Relaxed structures from a DFT study of an N vacancy near the interface of pseudomorphic Al0.25Ga0.75N on GaN(0001)

They can include metastable forms and reference structures, such as a clean host or a free molecule. Learned potentials proposed many of the starting structures, and made any amorphous part.

A periodic cell (Al40Ga280N319, charge -1), relaxed in HSE06:
639
Lattice="12.7344 11.0283 0 -12.7344 11.0283 0 0 0 25.7721" pbc="T T T"
N 0.005 1.845 0.711
N 4.735 4.536 0.68
N -4.781 4.598 0.716
N -1.594 4.605 0.711
N 1.571 4.589 0.701
N -6.366 7.358 0.67
N -3.193 7.364 0.714
N -0.025 7.36 0.664
N 3.109 7.35 0.679
N -11.128 10.105 0.714
N -7.952 10.118 0.714
N -4.769 10.123 0.715
N -1.592 10.125 0.715
N 1.617 10.105 0.715
N 11.18 10.126 0.716
N 8.039 10.173 0.709
N 3.215 12.832 0.678
N -9.562 12.852 0.664
N -6.359 12.895 0.715
N -3.193 12.911 0.677
N 0.01 12.868 0.717
N 6.375 12.867 0.72
N 9.568 12.891 0.67
N -1.582 15.626 0.721
N 1.604 15.609 0.719
N 4.781 15.62 0.716
N -3.085 18.414 0.71
N 0.037 18.377 0.672
N 3.198 18.384 0.715
N 4.881 10.007 0.751
N -4.809 15.766 0.752
Ga 4.858 6.484 1.062
Ga -3.18 3.683 1.338
Ga -0.007 3.679 1.345
Ga 3.165 3.665 1.328
Ga -4.782 6.44 1.338
Ga -1.596 6.445 1.336
Ga 1.567 6.431 1.328
Ga -9.539 9.194 1.349
Ga -6.361 9.194 1.336
Ga -3.18 9.202 1.349
Ga 0.011 9.191 1.33
Ga 3.225 9.161 1.339
Ga -11.138 11.946 1.336
Ga 1.61 11.941 1.339
Ga 4.814 11.881 1.342
Ga -7.958 11.97 1.331
Ga -4.771 11.973 1.337
Ga -1.603 11.974 1.336
Ga 7.984 11.972 1.343
Ga 11.146 11.96 1.338
Ga 3.198 14.675 1.338
Ga -6.372 14.76 1.339
Ga -3.218 14.771 1.342
Ga -1.554 17.467 1.344
Ga 1.609 17.457 1.339
Ga 4.788 17.462 1.339
Ga 0.018 20.209 1.339
Ga 6.598 9.014 1.399
Ga 9.59 9.21 1.351
Ga 0.002 14.703 1.354
Ga 6.367 14.698 1.354
Ga -4.81 17.748 1.4
N 4.819 6.46 3.179
N -3.178 3.684 3.298
N 0.001 3.682 3.3
N 3.185 3.682 3.288
N -4.773 6.439 3.296
N -1.587 6.442 3.295
N 1.594 6.437 3.287
N -9.54 9.193 3.304
N -6.361 9.193 3.295
N -3.18 9.197 3.302
N 0.005 9.194 3.29
N 3.194 9.194 3.296
N 9.573 9.202 3.313
N 1.6 11.949 3.297
N 4.784 11.948 3.299
N -11.134 11.953 3.296
N -7.955 11.956 3.29
N -4.77 11.957 3.296
N -1.59 11.955 3.294
N 7.976 11.961 3.305
N 11.15 11.957 3.298
N -6.359 14.715 3.296
N -3.177 14.711 3.299
N 0.007 14.706 3.307
N 3.192 14.7 3.296
N 6.373 14.706 3.307
N -1.569 17.468 3.306
N 1.605 17.462 3.299
N 4.786 17.464 3.297
N 0.015 20.219 3.3
N 6.387 9.214 3.363
N -4.744 17.467 3.364
Ga 0.008 1.844 3.93
Ga -4.77 4.6 3.932
Ga -1.587 4.604 3.93
Ga 1.598 4.602 3.923
Ga 4.785 4.638 3.873
Ga 3.224 7.341 3.873
Ga -6.361 7.358 3.934
Ga -3.179 7.358 3.93
Ga 0.011 7.358 3.927
Ga 6.378 7.358 3.928
Ga -11.132 10.116 3.932
Ga -7.95 10.119 3.927
Ga -4.771 10.12 3.928
Ga -1.584 10.116 3.925
Ga 1.604 10.105 3.922
Ga 4.789 10.109 3.931
Ga 7.98 10.122 3.95
Ga 11.159 10.117 3.935
Ga -9.543 12.879 3.928
Ga -6.365 12.883 3.922
Ga -3.179 12.878 3.929
Ga 0.007 12.866 3.93
Ga 3.194 12.862 3.93
Ga 6.376 12.864 3.934
Ga 9.561 12.876 3.938
Ga -4.768 15.635 3.931
Ga -1.587 15.63 3.934
Ga 1.601 15.623 3.931
Ga 4.78 15.624 3.932
Ga 0.016 18.383 3.939
Ga 3.194 18.383 3.932
Ga -3.16 18.391 3.95
N 0.007 1.844 5.889
N -4.771 4.6 5.891
N -1.587 4.601 5.889
N 1.595 4.599 5.883
N 4.78 4.608 5.856
N -6.362 7.357 5.891
N -3.179 7.357 5.888
N 0.005 7.357 5.886
N 3.196 7.351 5.856
N 6.37 7.354 5.898
N -11.133 10.115 5.891
N -7.952 10.115 5.887
N -4.771 10.115 5.887
N -1.587 10.114 5.885
N 1.597 10.11 5.884
N 4.777 10.115 5.897
N 7.976 10.119 5.909
N 11.157 10.117 5.896
N -9.544 12.872 5.886
N -6.364 12.872 5.884
N -3.178 12.87 5.888
N 0.006 12.868 5.889
N 3.19 12.869 5.89
N 6.373 12.87 5.894
N 9.56 12.874 5.896
N -4.769 15.622 5.897
N -1.585 15.627 5.894
N 1.599 15.626 5.891
N 4.78 15.627 5.891
N -3.166 18.39 5.909
N 0.012 18.385 5.897
N 3.192 18.384 5.891
Ga -3.177 3.683 6.525
Ga 0.007 3.683 6.52
Ga 3.195 3.688 6.504
Ga -4.77 6.437 6.523
Ga -1.585 6.439 6.52
Ga 1.606 6.44 6.504
Ga 4.78 6.437 6.512
Ga -9.543 9.195 6.523
Ga -6.362 9.196 6.521
Ga -3.179 9.196 6.52
Ga 0.006 9.195 6.517
Ga 3.191 9.185 6.509
Ga 6.374 9.194 6.515
Ga 9.564 9.198 6.535
Ga 1.598 11.946 6.519
Ga 4.78 11.948 6.525
Ga -11.135 11.954 6.521
Ga -7.953 11.954 6.518
Ga -4.772 11.955 6.518
Ga -1.587 11.951 6.52
Ga 7.967 11.954 6.53
Ga 11.151 11.953 6.526
Ga -6.369 14.715 6.509
Ga -3.18 14.708 6.524
Ga 0.006 14.706 6.523
Ga 3.189 14.705 6.523
Ga 6.372 14.707 6.525
Ga -4.768 17.466 6.515
Ga -1.581 17.464 6.53
Ga 1.601 17.463 6.526
Ga 4.781 17.464 6.524
Ga 0.01 20.223 6.527
N -3.18 3.681 8.482
N 0.003 3.68 8.481
N 3.189 3.681 8.468
N -4.772 6.436 8.481
N -1.589 6.437 8.478
N 1.597 6.437 8.468
N 4.777 6.435 8.475
N -9.546 9.193 8.483
N -6.364 9.194 8.479
N -3.181 9.194 8.481
N 0.003 9.194 8.476
N 3.186 9.19 8.475
N 6.372 9.194 8.48
N 9.559 9.195 8.494
N -7.955 11.95 8.477
N -1.588 11.95 8.479
N 1.596 11.949 8.478
N -11.139 11.951 8.479
N -4.773 11.951 8.477
N 4.779 11.951 8.483
N 7.963 11.953 8.487
N 11.148 11.951 8.484
N -6.367 14.708 8.475
N -3.179 14.706 8.483
N 0.005 14.706 8.484
N 3.187 14.707 8.482
N 6.371 14.708 8.485
N -4.769 17.464 8.479
N -1.584 17.463 8.488
N 1.598 17.463 8.483
N 4.779 17.464 8.482
N 0.006 20.222 8.485
Ga 0.005 1.841 9.115
Ga -4.771 4.599 9.117
Ga -1.589 4.6 9.114
Ga 1.599 4.601 9.105
Ga 4.777 4.6 9.109
Ga -6.364 7.356 9.113
Ga -3.18 7.355 9.114
Ga 0.006 7.355 9.106
Ga 3.187 7.353 9.109
Ga 6.371 7.355 9.105
Ga -11.138 10.114 9.116
Ga -7.954 10.114 9.114
Ga -4.774 10.114 9.113
Ga -1.587 10.113 9.113
Ga 1.595 10.11 9.11
Ga 4.779 10.11 9.109
Ga 7.961 10.113 9.116
Ga 11.15 10.114 9.12
Ga -9.546 12.872 9.106
Ga -6.365 12.871 9.11
Ga -3.18 12.869 9.111
Ga 0.004 12.866 9.114
Ga 3.187 12.868 9.113
Ga 6.37 12.868 9.118
Ga 9.555 12.87 9.116
Ga -4.773 15.627 9.109
Ga -1.589 15.625 9.117
Ga 1.597 15.625 9.117
Ga 4.777 15.626 9.117
Ga -3.179 18.381 9.116
Ga 0.006 18.383 9.117
Ga 3.188 18.382 9.117
N 0.001 1.837 11.073
N -4.773 4.598 11.075
N -1.594 4.598 11.072
N 1.595 4.598 11.067
N 4.774 4.598 11.069
N -6.366 7.354 11.069
N -3.183 7.351 11.072
N 0.001 7.354 11.063
N 3.184 7.351 11.069
N 6.368 7.353 11.065
N -11.143 10.112 11.075
N -7.955 10.112 11.073
N -4.777 10.112 11.072
N -1.589 10.112 11.072
N 1.59 10.112 11.07
N 4.778 10.112 11.071
N 7.958 10.112 11.075
N 11.148 10.113 11.078
N -9.55 12.868 11.064
N -6.366 12.865 11.07
N -3.182 12.867 11.068
N 0.001 12.864 11.073
N 3.184 12.868 11.069
N 6.368 12.865 11.076
N 9.552 12.868 11.071
N -4.772 15.625 11.07
N -1.592 15.625 11.076
N 1.595 15.626 11.076
N 4.774 15.626 11.076
N -3.182 18.378 11.075
N 0.002 18.382 11.072
N 3.185 18.379 11.076
Ga -3.183 3.675 11.711
Ga 0.002 3.678 11.695
Ga 3.184 3.676 11.705
Ga -4.777 6.436 11.711
Ga -1.589 6.436 11.707
Ga 1.591 6.436 11.705
Ga 4.778 6.436 11.705
Ga -9.549 9.191 11.7
Ga -6.366 9.19 11.71
Ga -3.183 9.192 11.698
Ga 0.001 9.189 11.707
Ga 3.184 9.191 11.695
Ga 6.367 9.188 11.707
Ga 9.552 9.191 11.699
Ga -1.593 11.95 11.71
Ga 1.594 11.949 11.71
Ga 4.774 11.949 11.71
Ga 7.962 11.949 11.712
Ga -11.139 11.95 11.708
Ga -7.96 11.951 11.707
Ga -4.773 11.95 11.709
Ga 11.142 11.95 11.712
Ga -6.366 14.706 11.695
Ga -3.183 14.703 11.709
Ga 0.001 14.705 11.701
Ga 3.184 14.703 11.713
Ga 6.368 14.705 11.701
Ga -4.777 17.463 11.707
Ga -1.589 17.463 11.712
Ga 1.591 17.463 11.713
Ga 4.778 17.464 11.712
Ga 0.002 20.217 11.713
N -0.003 3.675 13.644
N -9.552 9.189 13.649
N -3.185 9.191 13.647
N 3.181 9.191 13.645
N 9.549 9.19 13.649
N -6.369 14.704 13.644
N -3.186 3.641 13.673
N 3.181 3.64 13.667
N -4.808 6.451 13.672
N -1.564 6.451 13.669
N 1.559 6.451 13.667
N 4.803 6.45 13.668
N -6.368 9.155 13.672
N -0.002 9.156 13.668
N 6.366 9.155 13.67
N -11.114 11.964 13.67
N -7.99 11.964 13.668
N -4.746 11.965 13.67
N -1.623 11.965 13.672
N 1.62 11.965 13.671
N 4.743 11.965 13.671
N 7.987 11.964 13.673
N 11.11 11.964 13.674
N -3.185 14.669 13.671
N -0.001 14.704 13.65
N 3.182 14.669 13.674
N 6.365 14.704 13.65
N -4.807 17.479 13.67
N -1.563 17.478 13.674
N 1.56 17.478 13.675
N 4.804 17.478 13.674
N -0.001 20.183 13.675
Ga -0.002 1.839 14.286
Ga -4.779 4.594 14.29
Ga -1.593 4.594 14.286
Ga 1.587 4.594 14.282
Ga 4.775 4.594 14.283
Al -6.369 7.352 14.276
Ga -3.186 7.354 14.287
Al -0.003 7.353 14.27
Ga 3.181 7.354 14.283
Al 6.365 7.352 14.271
Ga -11.143 10.108 14.289
Ga -7.962 10.108 14.288
Ga -4.776 10.109 14.288
Ga -1.595 10.109 14.288
Ga 1.591 10.109 14.286
Ga 4.772 10.108 14.286
Ga 7.958 10.107 14.289
Ga 11.138 10.107 14.29
Al -9.553 12.865 14.27
Ga -6.369 12.868 14.285
Al -3.185 12.867 14.274
Ga -0.002 12.868 14.29
Al 3.182 12.865 14.276
Ga 6.365 12.867 14.29
Al 9.548 12.865 14.276
Ga -4.778 15.622 14.285
Ga -1.592 15.622 14.29
Ga 1.589 15.621 14.292
Ga 4.775 15.622 14.291
Ga -3.186 18.382 14.289
Al -0.002 18.379 14.277
Ga 3.182 18.382 14.291
N -0.005 1.87 16.242
N -4.811 4.576 16.246
N -1.568 4.576 16.242
N 1.554 4.575 16.237
N 4.801 4.574 16.239
N -6.372 7.351 16.171
N -3.189 7.387 16.244
N -0.008 7.353 16.164
N 3.178 7.387 16.239
N 6.363 7.35 16.166
N -11.117 10.088 16.245
N -7.993 10.089 16.244
N -4.749 10.091 16.245
N -1.627 10.092 16.244
N 1.617 10.092 16.242
N 4.742 10.091 16.241
N 7.985 10.089 16.245
N 11.107 10.088 16.247
N -9.555 12.862 16.164
N -6.371 12.898 16.241
N -3.187 12.866 16.17
N -0.004 12.901 16.247
N 3.18 12.864 16.171
N 6.363 12.899 16.247
N 9.545 12.863 16.171
N -4.809 15.605 16.241
N -1.566 15.605 16.247
N 1.558 15.603 16.248
N 4.802 15.604 16.248
N -3.188 18.414 16.245
N -0.005 18.377 16.173
N 3.18 18.413 16.247
Ga -3.189 3.665 16.849
Al -0.007 3.673 16.84
Ga 3.176 3.664 16.839
Ga -4.787 6.436 16.85
Ga -1.591 6.436 16.846
Ga 1.576 6.435 16.839
Ga 4.777 6.435 16.842
Al -9.555 9.188 16.846
Ga -6.371 9.181 16.85
Al -3.188 9.19 16.845
Ga -0.005 9.182 16.847
Al 3.179 9.191 16.839
Ga 6.362 9.18 16.848
Al 9.544 9.187 16.849
Ga -11.141 11.948 16.846
Ga -7.97 11.95 16.846
Ga 11.13 11.948 16.849
Ga -4.772 11.951 16.85
Al -6.369 14.702 16.839
Al -0.005 14.703 16.849
Al 6.363 14.701 16.848
Ga -4.788 17.463 16.848
Ga 4.764 11.948 16.852
Ga 7.961 11.947 16.853
Ga -1.604 11.952 16.852
Ga 1.595 11.951 16.851
Ga -3.189 14.696 16.852
Ga 3.18 14.693 16.853
Ga -1.591 17.464 16.854
Ga 1.58 17.463 16.853
Ga 4.779 17.463 16.852
Ga -0.005 20.207 16.851
N -0.011 3.671 18.73
N -9.556 9.187 18.737
N -3.189 9.189 18.737
N 3.177 9.194 18.728
N 9.541 9.184 18.742
N -6.368 14.7 18.728
N -0.007 14.703 18.741
N 6.361 14.699 18.74
N -3.192 3.633 18.805
N 3.171 3.63 18.791
N -4.815 6.449 18.806
N -1.57 6.449 18.801
N 1.544 6.448 18.791
N 4.796 6.447 18.797
N 6.359 9.148 18.802
N -6.372 9.151 18.806
N -0.007 9.153 18.803
N -11.119 11.96 18.801
N -7.996 11.963 18.802
N -4.747 11.965 18.806
N -1.631 11.967 18.808
N 1.618 11.966 18.808
N 4.737 11.96 18.808
N 7.983 11.958 18.81
N 11.102 11.96 18.805
N -3.192 14.667 18.808
N 3.178 14.662 18.81
N -4.816 17.477 18.802
N -1.569 17.478 18.811
N 1.553 17.476 18.809
N 4.802 17.476 18.808
N -0.007 20.176 18.806
Ga -0.008 1.841 19.409
Ga -4.789 4.587 19.413
Ga -1.593 4.588 19.408
Ga 1.575 4.587 19.4
Ga 4.773 4.577 19.39
Al -6.373 7.35 19.412
Al 6.358 7.348 19.404
Ga -3.191 7.359 19.411
Al -0.011 7.351 19.404
Ga 3.166 7.361 19.39
Ga -11.143 10.1 19.412
Ga -7.971 10.103 19.412
Ga -4.774 10.105 19.413
Ga -1.605 10.106 19.413
Ga 1.593 10.104 19.412
Ga 4.765 10.098 19.417
Ga 7.954 10.097 19.422
Ga 11.127 10.1 19.414
Al -9.559 12.86 19.404
Ga -6.373 12.873 19.411
Al -3.19 12.869 19.416
Ga -0.005 12.873 19.416
Al 3.18 12.86 19.417
Ga 6.36 12.868 19.418
Al 9.543 12.86 19.412
Ga -4.791 15.622 19.417
Ga -1.593 15.617 19.419
Ga 1.58 15.615 19.416
Ga 4.777 15.615 19.416
Ga -3.197 18.382 19.422
Al -0.008 18.376 19.414
Ga 3.178 18.385 19.414
N 4.794 4.548 21.334
N 6.347 7.341 21.288
N -6.374 7.35 21.3
N -0.019 7.354 21.29
N 3.151 7.395 21.334
N -9.561 12.854 21.29
N -3.192 12.873 21.305
N 3.183 12.857 21.306
N 9.541 12.859 21.299
N -0.009 18.374 21.302
N -0.01 1.869 21.364
N -4.817 4.572 21.369
N -1.571 4.573 21.364
N 1.545 4.571 21.353
N -3.195 7.39 21.367
N -11.118 10.082 21.367
N -7.997 10.088 21.368
N -4.749 10.092 21.37
N -1.632 10.094 21.37
N 1.616 10.09 21.367
N 4.742 10.077 21.374
N 7.974 10.076 21.38
N 11.101 10.083 21.369
N -6.373 12.901 21.366
N -0.005 12.903 21.373
N 6.358 12.895 21.374
N -4.82 15.612 21.374
N -1.569 15.601 21.375
N 1.555 15.598 21.373
N 4.802 15.599 21.373
N -3.204 18.409 21.381
N 3.178 18.413 21.371
Ga 4.741 6.415 21.908
Ga -3.193 3.661 21.974
Al -0.012 3.671 21.968
Ga 3.168 3.657 21.959
Ga -4.791 6.434 21.974
Ga -1.596 6.435 21.971
Ga 1.565 6.433 21.959
Al -9.556 9.187 21.976
Ga -6.372 9.181 21.975
Al -3.19 9.191 21.976
Ga -0.007 9.181 21.974
Al 3.176 9.185 21.973
Ga 6.355 9.151 22.004
Al 9.541 9.183 21.983
Ga -11.144 11.944 21.971
Ga 1.594 11.948 21.98
Ga 4.765 11.933 21.99
Ga 7.957 11.94 21.98
Ga 11.126 11.945 21.975
Ga -7.973 11.951 21.973
Ga -4.774 11.954 21.978
Ga -1.608 11.956 21.98
Al -6.377 14.704 21.972
Ga -3.2 14.704 21.99
Al -0.008 14.703 21.981
Ga 3.18 14.686 21.981
Al 6.361 14.696 21.979
Ga -4.816 17.471 22.004
Ga -1.597 17.463 21.981
Ga 1.578 17.46 21.977
Ga 4.777 17.461 21.976
Ga -0.008 20.203 21.976
N 4.707 6.396 23.819
N -3.193 3.632 23.928
N 3.151 3.612 23.907
N -0.018 3.669 23.859
N 1.516 6.443 23.907
N -4.817 6.45 23.93
N -1.576 6.452 23.924
N -9.551 9.187 23.868
N -6.369 9.152 23.931
N -3.188 9.194 23.869
N -0.007 9.154 23.929
N 3.182 9.187 23.862
N 9.55 9.188 23.867
N 4.746 11.936 23.947
N -11.12 11.955 23.925
N -7.997 11.968 23.928
N -4.745 11.974 23.932
N -1.636 11.978 23.936
N 1.624 11.964 23.934
N 7.987 11.954 23.929
N 11.102 11.962 23.928
N -6.373 14.709 23.862
N -3.206 14.687 23.947
N -0.006 14.705 23.873
N 3.185 14.65 23.937
N 6.363 14.695 23.871
N -1.568 17.481 23.931
N 1.557 17.474 23.932
N 4.808 17.476 23.931
N -0.002 20.171 23.93
N 6.36 9.09 23.973
N -4.866 17.507 23.973
Ga -0.007 1.839 24.531
Ga -4.786 4.588 24.535
Ga -1.598 4.591 24.53
Ga 1.571 4.587 24.521
Ga 4.746 4.566 24.51
Ga 3.141 7.345 24.51
Al -6.371 7.353 24.543
Ga -3.194 7.36 24.533
Al -0.02 7.352 24.539
Ga -11.142 10.1 24.534
Ga -7.965 10.11 24.534
Ga -4.774 10.115 24.535
Ga -1.601 10.115 24.535
Ga 1.6 10.101 24.537
Ga 11.136 10.102 24.538
Al -9.564 12.856 24.539
Ga -6.372 12.884 24.536
Ga 0 12.872 24.538
Ga 6.367 12.857 24.541
Al 9.545 12.86 24.545
Ga -1.596 15.626 24.542
Ga 1.588 15.612 24.538
Ga 4.779 15.614 24.536
Al -0.004 18.374 24.547
Ga 3.182 18.382 24.535
Al 6.207 7.261 24.587
Ga 4.786 10.064 24.576
Ga 7.959 10.087 24.55
Al 3.192 12.846 24.552
Al -3.195 12.887 24.551
Ga -4.809 15.657 24.576
Ga -3.201 18.389 24.551
